Relaxed structures: Fm-3m Au(110) on P42/mbc SeO2(100)

10 cells of Au(110) on 3 of SeO2(100), with [001] along [010]; the film is strained by +4.4% and +0.2% in the plane and −2.5% along its normal. The learned potential PET-MAD placed the film on the substrate, for up to three pairs of terminations. DFT then relaxed up to 6 Å on each side of the interface, with the rest of the substrate held and the rest of the film rigid, and the same atoms of each slab alone.

The strained slab of Fm-3m Au(110) alone (Au80), relaxed in r2SCAN+rVV10:
80
Lattice="0 8.2437 0 -15.1776 0 0 0 0 23.04" pbc="T T F"
Au -13.684 0.678 6.686
Au -10.648 0.678 6.686
Au -7.613 0.678 6.686
Au -4.577 0.678 6.686
Au -1.542 0.678 6.686
Au -13.684 4.8 6.686
Au -10.648 4.8 6.686
Au -7.613 4.8 6.686
Au -4.577 4.8 6.686
Au -1.542 4.8 6.686
Au -12.166 2.739 7.861
Au -9.131 2.739 7.861
Au -6.096 2.739 7.861
Au -3.06 2.739 7.861
Au -0.024 2.739 7.861
Au -12.166 6.861 7.861
Au -9.131 6.861 7.861
Au -6.096 6.861 7.861
Au -3.06 6.861 7.861
Au -0.024 6.861 7.861
Au -13.686 0.678 9.441
Au -10.65 0.678 9.441
Au -7.614 0.678 9.441
Au -4.579 0.678 9.441
Au -1.544 0.678 9.441
Au -13.686 4.799 9.441
Au -10.65 4.799 9.441
Au -7.614 4.799 9.441
Au -4.579 4.799 9.441
Au -1.544 4.799 9.441
Au -12.168 2.739 10.777
Au -9.133 2.739 10.777
Au -6.097 2.739 10.777
Au -3.062 2.739 10.777
Au -0.026 2.739 10.777
Au -12.168 6.86 10.777
Au -9.133 6.86 10.777
Au -6.097 6.86 10.777
Au -3.062 6.86 10.777
Au -0.026 6.86 10.777
Au -13.687 0.678 12.247
Au -10.651 0.678 12.247
Au -7.616 0.678 12.247
Au -4.58 0.678 12.247
Au -1.545 0.678 12.247
Au -13.687 4.8 12.247
Au -10.651 4.8 12.247
Au -7.616 4.8 12.247
Au -4.58 4.8 12.247
Au -1.545 4.8 12.247
Au -12.168 2.738 13.607
Au -9.132 2.738 13.607
Au -6.097 2.738 13.607
Au -3.061 2.738 13.607
Au -0.026 2.738 13.607
Au -12.168 6.86 13.607
Au -9.132 6.86 13.607
Au -6.097 6.86 13.607
Au -3.061 6.86 13.607
Au -0.026 6.86 13.607
Au -13.685 0.675 15.189
Au -10.65 0.675 15.189
Au -7.614 0.675 15.189
Au -4.579 0.675 15.189
Au -1.543 0.675 15.189
Au -13.685 4.797 15.189
Au -10.65 4.797 15.189
Au -7.614 4.797 15.189
Au -4.579 4.797 15.189
Au -1.543 4.797 15.189
Au -12.167 2.736 16.365
Au -9.131 2.736 16.365
Au -6.096 2.736 16.365
Au -3.06 2.736 16.365
Au -0.025 2.736 16.365
Au -12.167 6.858 16.365
Au -9.131 6.858 16.365
Au -6.096 6.858 16.365
Au -3.06 6.858 16.365
Au -0.025 6.858 16.365
